Relaxed crystal structures

Ca2MgMoH6 (Fm-3m), relaxed in r2SCAN:
{"group": "Fm-3m", "cell": {"a": 7.498}, "sites": [["Mo", "4a", 0, 0, 0], ["Mg", "4b", 0.5, 0.5, 0.5], ["Ca", "8c", 0.25, 0.25, 0.25], ["H", "24e", 0.2473, 0, 0]]}

NbMoSi2N5 (P3m1), relaxed in r2SCAN:
{"group": "P3m1", "cell": {"a": 2.897, "c": 13.181}, "sites": [["N", "1a", 0, 0, 0], ["Si", "1b", "1/3", "2/3", 0.0366], ["N", "1b", "1/3", "2/3", 0.1701], ["Mo", "1a", 0, 0, 0.2656], ["N", "1b", "1/3", "2/3", 0.3626], ["Nb", "1c", "2/3", "1/3", 0.4852], ["N", "1a", 0, 0, 0.5848], ["Si", "1a", 0, 0, 0.7166], ["N", "1c", "2/3", "1/3", 0.7563]]}

BaSr4MoN4 (P4/nbm), relaxed in r2SCAN:
{"group": "P4/nbm", "origin": 1, "cell": {"a": 7.41, "c": 9.369}, "sites": [["Ba", "2a", 0, 0, 0], ["Mo", "2c", 0, 0.5, 0], ["N", "8m", 0.1376, 0.6376, 0.128], ["Sr", "8m", 0.1705, 0.6705, 0.7114]]}

MoSi2CN3 (R3m), relaxed in r2SCAN:
{"group": "R3m", "cell": {"a": 2.918, "c": 30.953}, "sites": [["N", "3a", 0, 0, 0], ["Si", "3a", 0, 0, 0.3493], ["N", "3a", 0, 0, 0.4057], ["Mo", "3a", 0, 0, 0.1133], ["C", "3a", 0, 0, 0.4858], ["Si", "3a", 0, 0, 0.5462], ["N", "3a", 0, 0, 0.2295]]}
